Relaxed structures: Im-3m Nb(100) on I4/mcm BaTe2(112)

6 cells of Nb(100) on 1 of BaTe2(112), with [001] along [11-1]; the film is strained by +3.1% and +2.9% in the plane and −3.2% along its normal. The learned potential PET-MAD placed the film on the substrate, for up to three pairs of terminations. DFT then relaxed up to 6 Å on each side of the interface, with the rest of the substrate held and the rest of the film rigid, and the same atoms of each slab alone.

The interface (Ba14Nb42Te28), relaxed in r2SCAN+rVV10:
84
Lattice="6.7786 0 0 0 10.1912 0 0 0 46.08" pbc="T T F"
Te 5.68 7.645 6.561
Te 4.517 1.152 7.484
Te 4.516 3.946 7.484
Ba 1.087 5.148 7.629
Ba 1.089 10.141 7.631
Te 3.592 7.648 8.386
Te 1.753 2.55 9.936
Ba 4.125 0.016 10.877
Ba 4.123 5.083 10.876
Te 0.747 6.253 10.901
Te 0.749 9.028 10.902
Te 6.461 2.548 11.809
Te 4.729 7.643 13.328
Ba 0.291 0 14.249
Te 3.68 1.152 14.249
Te 3.68 3.944 14.249
Ba 0.291 5.096 14.249
Te 2.631 7.643 15.169
Te 0.899 2.548 16.688
Ba 3.239 0 17.609
Ba 3.239 5.096 17.609
Te 6.628 6.247 17.609
Te 6.628 9.04 17.609
Te 5.579 2.548 18.53
Te 3.847 7.643 20.049
Ba 6.187 0 20.97
Te 2.798 1.152 20.97
Te 2.798 3.944 20.97
Ba 6.187 5.096 20.97
Te 1.748 7.643 21.89
Te 0.017 2.548 23.409
Ba 2.654 10.182 24.066
Ba 2.049 5.064 24.241
Te 5.506 6.422 24.404
Te 6.007 9.245 24.392
Te 3.724 2.596 25.787
Ba 0.023 1.601 26.868
Ba 4.632 5.331 27.599
Te 1.199 4.858 27.874
Te 6.595 8.503 28.835
Te 3.22 8.293 28.89
Te 3.343 1.775 28.952
Nb 1.539 3.445 30.345
Nb 1.447 6.532 30.277
Nb 1.566 10.153 30.351
Nb 4.925 10.14 30.461
Nb 4.961 6.769 30.616
Nb 5.021 3.311 30.65
Nb 6.676 1.62 31.901
Nb 3.232 4.994 31.914
Nb 3.216 8.403 31.922
Nb 6.653 8.426 31.916
Nb 3.24 1.631 31.966
Nb 6.687 5.018 31.979
Nb 1.574 3.284 33.533
Nb 1.556 6.706 33.511
Nb 1.56 10.085 33.498
Nb 4.954 3.274 33.566
Nb 4.938 6.728 33.566
Nb 4.949 10.086 33.584
Nb 3.255 1.582 35.133
Nb 6.644 1.582 35.133
Nb 3.255 4.979 35.133
Nb 6.644 4.979 35.133
Nb 3.255 8.376 35.133
Nb 6.644 8.376 35.133
Nb 1.561 3.282 36.744
Nb 4.95 3.282 36.744
Nb 1.561 6.679 36.744
Nb 4.95 6.679 36.744
Nb 1.561 10.076 36.744
Nb 4.95 10.076 36.744
Nb 3.252 1.58 38.378
Nb 6.642 1.58 38.378
Nb 3.252 4.977 38.378
Nb 6.642 4.977 38.378
Nb 3.252 8.374 38.378
Nb 6.642 8.374 38.378
Nb 1.555 3.275 39.767
Nb 4.944 3.275 39.767
Nb 1.555 6.672 39.767
Nb 4.944 6.672 39.767
Nb 1.555 10.069 39.767
Nb 4.944 10.069 39.767

The strained slab of Im-3m Nb(100) alone (Nb42), relaxed in r2SCAN+rVV10:
42
Lattice="6.7786 0 0 0 10.1912 0 0 0 22.4" pbc="T T F"
Nb 1.643 3.141 6.607
Nb 5.032 3.141 6.607
Nb 1.643 6.538 6.606
Nb 5.032 6.538 6.607
Nb 1.643 9.935 6.607
Nb 5.032 9.935 6.607
Nb 3.338 1.444 7.954
Nb 6.728 1.444 7.954
Nb 3.338 4.841 7.954
Nb 6.728 4.841 7.954
Nb 3.338 8.238 7.954
Nb 6.728 8.238 7.954
Nb 1.645 3.144 9.602
Nb 5.035 3.144 9.602
Nb 1.645 6.541 9.602
Nb 5.035 6.541 9.602
Nb 1.645 9.938 9.602
Nb 5.035 9.938 9.602
Nb 3.342 1.447 11.196
Nb 6.731 1.447 11.196
Nb 3.342 4.844 11.196
Nb 6.731 4.844 11.196
Nb 3.342 8.241 11.196
Nb 6.731 8.241 11.196
Nb 1.648 3.147 12.806
Nb 5.037 3.147 12.806
Nb 1.648 6.544 12.806
Nb 5.037 6.544 12.806
Nb 1.648 9.941 12.806
Nb 5.037 9.941 12.806
Nb 3.339 1.445 14.441
Nb 6.729 1.445 14.441
Nb 3.339 4.842 14.441
Nb 6.729 4.842 14.441
Nb 3.339 8.239 14.441
Nb 6.729 8.239 14.441
Nb 1.642 3.14 15.83
Nb 5.031 3.14 15.83
Nb 1.642 6.537 15.83
Nb 5.031 6.537 15.83
Nb 1.642 9.934 15.83
Nb 5.031 9.934 15.83
